Relaxed structures: P63/mmc Sr(0001) on Pm-3m NdCd(100)

7 cells of Sr(0001) on 8 of NdCd(100), with [1-100] along [010]; the film is strained by +3.2% and +2.2% in the plane and −1.1% along its normal. The learned potential PET-MAD placed the film on the substrate, for up to three pairs of terminations. DFT then relaxed up to 6 Å on each side of the interface, with the rest of the substrate held and the rest of the film rigid, and the same atoms of each slab alone.

The interface (Cd32Nd32Sr28), relaxed in r2SCAN+rVV10:
92
Lattice="-7.6454 0 0 -3.8227 -15.2907 0 0 0 40.32" pbc="T T F"
Nd -7.646 -11.475 6.908
Nd -3.824 -11.475 6.908
Nd -7.646 -7.652 6.908
Nd -3.824 -7.652 6.908
Nd -7.646 -3.83 6.908
Nd -3.824 -3.83 6.908
Nd -7.646 -0.007 6.908
Nd -3.824 -0.007 6.908
Cd -9.556 -13.384 8.745
Cd -5.733 -13.384 8.745
Cd -9.556 -9.561 8.745
Cd -5.733 -9.561 8.745
Cd -5.733 -5.739 8.745
Cd -1.911 -5.739 8.745
Cd -5.733 -1.916 8.745
Cd -1.911 -1.916 8.745
Nd -7.647 -11.468 10.828
Nd -3.824 -11.468 10.828
Nd -7.647 -7.645 10.828
Nd -3.824 -7.645 10.828
Nd -7.647 -3.823 10.828
Nd -3.824 -3.823 10.828
Nd -3.824 0 10.828
Nd -0.001 0 10.828
Cd -9.557 -13.379 12.833
Cd -5.734 -13.379 12.833
Cd -9.557 -9.557 12.833
Cd -5.734 -9.557 12.833
Cd -5.734 -5.734 12.833
Cd -1.911 -5.734 12.833
Cd -5.734 -1.911 12.833
Cd -1.911 -1.911 12.833
Nd -7.645 -11.468 14.744
Nd -3.823 -11.468 14.744
Nd -7.645 -7.645 14.744
Nd -3.823 -7.645 14.744
Nd -7.645 -3.823 14.744
Nd -3.823 -3.823 14.744
Nd -3.823 0 14.744
Nd 0 0 14.744
Cd -9.749 -13.346 16.749
Cd -9.581 -9.606 16.692
Cd -5.711 -9.599 16.702
Cd -5.801 -5.687 16.708
Cd -1.845 -5.681 16.701
Cd -5.54 -13.346 16.754
Cd -5.953 -1.943 16.773
Cd -1.695 -1.942 16.768
Nd -7.647 -15.284 18.326
Nd -7.649 -11.472 18.521
Nd -3.82 -3.815 18.472
Nd -3.817 -7.699 18.571
Nd -7.649 -7.59 18.625
Nd -3.822 -15.277 18.899
Nd -3.822 -11.442 18.852
Nd -7.647 -3.847 18.905
Cd -9.234 -13.431 20.445
Cd -6.051 -13.434 20.449
Cd -5.407 -1.85 20.425
Cd -2.25 -1.847 20.427
Cd -9.355 -9.486 20.481
Cd -5.93 -9.485 20.476
Cd -5.468 -5.804 20.456
Cd -2.187 -5.795 20.464
Sr -3.827 -8.253 22.749
Sr -7.648 -6.87 22.732
Sr -7.668 -15.245 22.842
Sr -3.816 -12.721 22.811
Sr -7.646 -11.153 22.804
Sr -3.849 -4.031 22.791
Sr -7.651 -2.199 22.841
Sr -5.159 -15.161 26.392
Sr -5.182 -10.75 26.41
Sr -9.013 -8.678 26.417
Sr -5.193 -6.399 26.432
Sr -1.352 -4.306 26.389
Sr -8.993 -13.013 26.48
Sr -5.16 -2.061 26.489
Sr -7.712 -15.178 29.986
Sr -3.889 -12.993 29.986
Sr -7.712 -10.809 29.986
Sr -3.889 -8.624 29.986
Sr -7.712 -6.44 29.986
Sr -3.889 -4.256 29.986
Sr -7.712 -2.071 29.986
Sr -5.18 -15.168 33.4
Sr -9.003 -12.983 33.4
Sr -5.18 -10.799 33.4
Sr -9.003 -8.614 33.4
Sr -5.18 -6.43 33.4
Sr -1.358 -4.246 33.4
Sr -5.18 -2.061 33.4

The strained slab of P63/mmc Sr(0001) alone (Sr28), relaxed in r2SCAN+rVV10:
28
Lattice="-7.6454 0 0 -3.8227 -15.2907 0 0 0 24" pbc="T T F"
Sr -7.69 -15.162 6.847
Sr -3.867 -12.978 6.847
Sr -7.69 -10.794 6.847
Sr -3.867 -8.609 6.847
Sr -7.69 -6.425 6.847
Sr -3.867 -4.24 6.847
Sr -7.69 -2.056 6.847
Sr -5.167 -15.164 10.261
Sr -8.99 -12.979 10.261
Sr -5.167 -10.795 10.261
Sr -8.99 -8.611 10.261
Sr -5.167 -6.426 10.261
Sr -1.344 -4.242 10.261
Sr -5.167 -2.057 10.261
Sr -7.661 -15.174 13.739
Sr -3.839 -12.99 13.739
Sr -7.661 -10.805 13.739
Sr -3.839 -8.621 13.739
Sr -7.661 -6.437 13.739
Sr -3.839 -4.252 13.739
Sr -7.661 -2.068 13.739
Sr -5.13 -15.164 17.153
Sr -8.953 -12.98 17.153
Sr -5.13 -10.795 17.153
Sr -8.953 -8.611 17.153
Sr -5.13 -6.426 17.153
Sr -1.308 -4.242 17.153
Sr -5.13 -2.058 17.153

The interface (Cd32Nd32Sr28), relaxed in r2SCAN+rVV10:
92
Lattice="-7.6454 0 0 -3.8227 -15.2907 0 0 0 40.96" pbc="T T F"
Cd -9.551 -13.387 6.745
Cd -5.729 -13.387 6.745
Cd -9.551 -9.564 6.745
Cd -5.729 -9.564 6.745
Cd -5.729 -5.741 6.745
Cd -1.906 -5.741 6.745
Cd -5.729 -1.919 6.745
Cd -1.906 -1.919 6.745
Nd -7.642 -11.475 8.654
Nd -3.82 -11.475 8.654
Nd -7.642 -7.652 8.654
Nd -3.82 -7.652 8.654
Nd -7.642 -3.83 8.654
Nd -3.82 -3.83 8.654
Nd -7.642 -0.007 8.654
Nd -3.82 -0.007 8.654
Cd -9.55 -13.379 10.681
Cd -5.728 -13.379 10.681
Cd -9.55 -9.556 10.681
Cd -5.728 -9.556 10.681
Cd -5.728 -5.733 10.681
Cd -1.905 -5.733 10.681
Cd -5.728 -1.911 10.681
Cd -1.905 -1.911 10.681
Nd -7.645 -11.468 12.706
Nd -3.823 -11.468 12.706
Nd -7.645 -7.645 12.706
Nd -3.823 -7.645 12.706
Nd -7.645 -3.823 12.706
Nd -3.823 -3.823 12.706
Nd -3.823 0 12.706
Nd 0 0 12.706
Cd -9.557 -13.379 14.618
Cd -5.734 -13.379 14.618
Cd -9.557 -9.557 14.618
Cd -5.734 -9.557 14.618
Cd -5.734 -5.734 14.618
Cd -1.911 -5.734 14.618
Cd -5.734 -1.911 14.618
Cd -1.911 -1.911 14.618
Nd -7.647 -15.287 16.535
Nd -7.648 -11.467 16.54
Nd -3.824 -11.476 16.537
Nd -3.825 -7.646 16.545
Nd -7.65 -3.821 16.543
Nd -3.824 -3.816 16.535
Nd -0.003 -0.006 16.538
Nd -7.649 -7.644 16.556
Cd -9.563 -13.386 18.486
Cd -5.735 -13.399 18.489
Cd -9.572 -9.572 18.491
Cd -5.726 -9.586 18.488
Cd -5.726 -5.704 18.486
Cd -1.93 -5.717 18.493
Cd -5.731 -1.891 18.492
Cd -1.924 -1.906 18.497
Nd -7.572 -7.648 20.332
Nd -7.652 -15.285 20.396
Nd -7.597 -11.499 20.367
Nd -3.883 -11.498 20.381
Nd -3.907 -7.642 20.351
Nd -7.592 -3.797 20.367
Nd -3.887 -3.789 20.386
Nd 0 0.001 20.392
Sr -5.737 -14.011 23.612
Sr -5.751 -9.757 23.552
Sr -5.753 -5.555 23.554
Sr -5.744 -1.307 23.608
Sr -9.562 -12.225 23.663
Sr -1.92 -7.666 23.677
Sr -1.91 -3.105 23.666
Sr -10.858 -14.25 27.189
Sr -7.026 -12.009 27.196
Sr -3.209 -9.863 27.173
Sr -7.019 -7.662 27.196
Sr -3.206 -5.464 27.174
Sr -7.024 -3.315 27.197
Sr -3.212 -1.075 27.189
Sr -5.778 -14.216 30.708
Sr -9.601 -12.032 30.708
Sr -5.778 -9.847 30.708
Sr -1.955 -7.663 30.708
Sr -5.778 -5.479 30.708
Sr -1.955 -3.294 30.708
Sr -5.778 -1.11 30.708
Sr -10.892 -14.206 34.123
Sr -7.069 -12.022 34.123
Sr -3.247 -9.837 34.123
Sr -7.069 -7.653 34.123
Sr -3.247 -5.469 34.123
Sr -7.07 -3.284 34.123
Sr -3.247 -1.1 34.123
